Relaxed surfaces of GaAlO3 (P21/c)

Miller indices refer to the conventional cell with roughly a = 7.2 Å, b = 4.9 Å, c = 5.2 Å, beta = 95.6°. A slab's termination, or an adsorbate's site, needn't be the most stable one. Unless it was free, the lattice is the bulk crystal's, which may come from another functional.

A (10-1) slab (12 Al, 12 Ga and 36 O atoms), relaxed in r2SCAN:
60
Lattice="4.8683 0 0 0 8.4473 0 0 0 26.6808" pbc="T T F"
Ga 2.437 7.014 7.645
O 4.203 6.988 7.732
O 1.669 0.149 7.831
O 3.944 1.423 7.816
Al 4.862 2.848 7.771
O 4.003 4.305 7.824
O 1.551 5.499 7.829
O 1.682 2.774 7.911
Ga 4.862 0.035 8.657
Al 2.442 4.195 8.748
Al 2.442 1.437 9.009
Ga 4.865 5.62 9.014
O 3.357 0.075 10.003
O 3.244 2.901 9.977
O 0.929 4.168 10.034
O 3.158 5.524 9.984
O 0.787 1.335 10.057
O 0.706 7.164 10.057
Al 4.864 2.792 10.931
Ga 2.44 7.081 10.864
Al 0.011 0.045 11.361
Ga 2.422 4.208 11.428
O 4.094 1.516 12.192
O 1.484 2.76 12.248
O 4.159 4.093 12.201
O 3.919 7.139 12.231
O 1.738 5.785 12.291
O 1.649 8.359 12.28
Ga 4.853 5.683 13.016
Al 2.45 1.387 13.077
Al 2.419 7.096 13.604
Ga 0.016 2.8 13.665
O 3.219 0.124 14.401
O 0.949 1.343 14.449
O 3.13 2.698 14.389
O 3.385 5.723 14.433
O 0.71 4.39 14.48
O 0.774 6.966 14.489
Ga 2.446 4.274 15.253
Al 4.858 8.437 15.32
Ga 2.428 1.401 15.817
Al 0.004 5.691 15.75
O 4.162 1.318 16.624
O 3.939 4.315 16.647
O 4.082 7.147 16.624
O 1.71 2.958 16.697
O 1.624 5.582 16.704
O 1.512 8.408 16.678
Ga 0.003 2.863 17.667
Al 2.427 7.046 17.671
Al 2.426 4.288 17.933
Ga 0.006 0 18.023
O 3.186 5.709 18.769
O 3.199 8.333 18.85
O 0.666 1.494 18.949
O 3.317 2.983 18.851
O 0.865 4.178 18.857
Al 0.006 5.635 18.91
O 0.924 7.059 18.865
Ga 2.432 1.469 19.036

A (100) slab (8 Al, 8 Ga and 24 O atoms), relaxed in r2SCAN:
40
Lattice="4.8683 0 0 0 5.2258 0 0 0 26.722" pbc="T T F"
O 4.179 1.815 6.987
O 3.124 4.428 6.987
Ga 2.569 0.993 7.378
Ga 4.733 3.606 7.378
O 1.493 2.474 7.998
O 0.941 5.087 7.998
Al 0.018 1.328 8.729
Al 2.416 3.941 8.729
O 3.229 0.511 9.183
O 4.073 3.124 9.183
O 0.789 1.434 10.427
O 1.645 4.047 10.427
Al 2.419 0.595 10.829
Al 0.016 3.208 10.829
O 3.387 2.038 11.536
O 3.915 4.651 11.536
Ga 4.85 0.894 12.307
Ga 2.453 3.507 12.307
O 1.726 0.195 12.618
O 0.709 2.808 12.618
O 4.16 1.032 14.104
O 3.143 3.645 14.104
Ga 2.416 0.333 14.415
Ga 0.018 2.946 14.415
O 1.481 1.802 15.186
O 0.953 4.414 15.186
Al 4.853 0.632 15.893
Al 2.45 3.245 15.893
O 4.079 2.405 16.295
O 3.223 5.018 16.295
O 0.795 0.715 17.539
O 1.639 3.328 17.539
Al 4.85 2.512 17.993
Al 2.452 5.125 17.993
O 3.375 1.366 18.724
O 3.927 3.978 18.724
Ga 0.135 0.234 19.344
Ga 2.299 2.846 19.344
O 0.69 2.025 19.735
O 1.744 4.637 19.735

A (210) slab (16 Al, 16 Ga and 48 O atoms), relaxed in r2SCAN:
80
Lattice="5.2258 0 0 -0.6932 12.0669 0 0 0 26.299" pbc="T T F"
O 3.591 6.83 7.051
O 3.156 9.995 7.075
O 2.097 4.128 7.82
Ga 3.332 8.405 7.826
Ga 3.445 5.316 7.962
O 4.513 3.76 8.052
Al 3.385 11.226 8.295
O 1.519 1.781 8.411
Al 3.129 2.577 8.353
O 4.083 0.971 8.649
O -0.149 11.099 8.857
Ga 0.811 3.519 9.051
O 4.585 8.41 9.309
O 1.86 7.985 9.514
O 2.35 10.481 9.494
Al 0.672 0.728 9.552
Al 0.724 9.695 9.553
O 3.718 6.019 9.798
Ga 0.376 6.83 9.83
O 2.881 3.113 10.14
O 1.061 5.156 10.288
O 0.17 2.349 10.569
Al 3.22 7.661 10.797
O 2.018 0.382 10.856
Ga 3.521 1.549 10.923
Ga 2.936 4.763 11.034
O 3.922 12.014 11.138
Al 2.521 10.793 11.238
O 0.732 9.926 11.354
O -0.183 7.231 11.659
O 3.362 9.218 11.748
O 2.381 6.566 12.103
O 4.423 4.529 12.282
Ga 0.181 11.74 12.282
Ga 0.372 2.872 12.372
Al 0.651 5.682 12.359
O 1.804 4.119 12.578
Al -0.159 8.879 12.583
O 3.686 2.117 12.737
O 2.113 11.303 13.028
O 1.034 1.329 13.271
O -0.54 10.515 13.562
Al 3.306 3.753 13.716
O 1.342 8.514 13.721
Al 2.495 6.95 13.94
Ga 2.775 9.761 13.927
Ga 2.966 0.892 14.017
O 3.949 8.103 14.017
O 0.765 6.066 14.196
O 5.01 3.415 14.551
O 3.329 5.401 14.64
O 2.414 2.706 14.945
Al 0.626 1.84 15.061
O 4.45 0.619 15.161
Ga 0.21 7.87 15.265
O 1.821 0.183 15.443
Ga -0.375 11.084 15.376
Al -0.073 4.971 15.502
O 2.976 10.284 15.73
O 2.085 7.476 16.011
O 0.265 9.519 16.159
Ga 2.77 5.802 16.469
O 4.654 6.614 16.501
Al 2.422 2.937 16.746
Al 2.474 11.904 16.747
O 0.797 2.151 16.805
O 1.286 4.647 16.785
O 3.787 4.222 16.99
Ga 2.336 9.114 17.248
O 3.296 1.534 17.442
O 4.289 11.661 17.65
Al 0.017 10.056 17.946
O 1.627 10.852 17.888
Al 4.987 1.406 18.004
O 3.859 8.872 18.247
Ga -0.299 7.316 18.337
Ga -0.186 4.228 18.473
O 1.05 8.504 18.479
O -0.01 2.637 19.224
O 4.781 5.802 19.248

A (011) slab (12 Al, 12 Ga and 36 O atoms), relaxed in r2SCAN:
60
Lattice="7.142 0 0 -0.5072 7.1439 0 0 0 23.294" pbc="T T F"
O 5.496 0.535 7.04
O 6.259 5.088 6.985
O 3.027 1.654 7.111
O 1.723 3.982 7.056
Ga 0.836 5.643 7.37
Ga 4.618 5.911 7.382
Al 4.705 2.115 7.545
Al 1.327 2.298 7.521
O 1.031 0.381 7.903
O 6.624 2.566 7.982
O 2.796 6.035 7.996
O 4.344 3.866 8.082
Ga 2.903 0.611 8.782
Ga 6.5 0.671 8.812
Al 2.623 4.219 8.754
Al 6.139 4.199 8.778
O 1.967 2.526 9.247
O 0.703 4.906 9.176
O 5.389 6.007 9.201
O 4.604 1.411 9.274
O 2.239 0.214 10.537
O 5.64 3.707 10.541
O 3.011 4.812 10.501
O 6.919 1.323 10.579
Al 1.488 2.004 10.936
Ga 1.166 5.551 10.883
Ga 4.721 5.555 10.91
Al 5.031 1.998 10.966
O 4.861 0.156 11.609
O 3.303 2.328 11.607
O 1.024 3.638 11.687
O 6.609 5.809 11.685
Al 6.438 3.968 12.328
Ga 3.161 0.415 12.411
Ga 6.748 0.411 12.384
Al 2.839 3.962 12.358
O 4.55 4.643 12.715
O 1.316 1.154 12.793
O 5.829 2.259 12.753
O 2.088 5.752 12.757
O 2.36 3.44 14.047
O -0.277 4.555 14.02
O 3.624 1.06 14.118
O 5.573 7.103 14.093
Al 1.704 1.747 14.54
Al 5.33 1.766 14.516
Ga 4.969 5.295 14.482
Ga 1.424 5.355 14.512
O -0.017 2.1 15.212
O 4.845 3.4 15.312
O 1.024 7.074 15.298
O 3.296 5.584 15.391
Al 6.764 3.851 15.749
Al 3 3.668 15.773
Ga 6.852 0.055 15.912
Ga 3.491 0.323 15.924
O 2.604 1.984 16.238
O 1.3 4.312 16.183
O 5.21 0.878 16.309
O 5.973 5.431 16.254
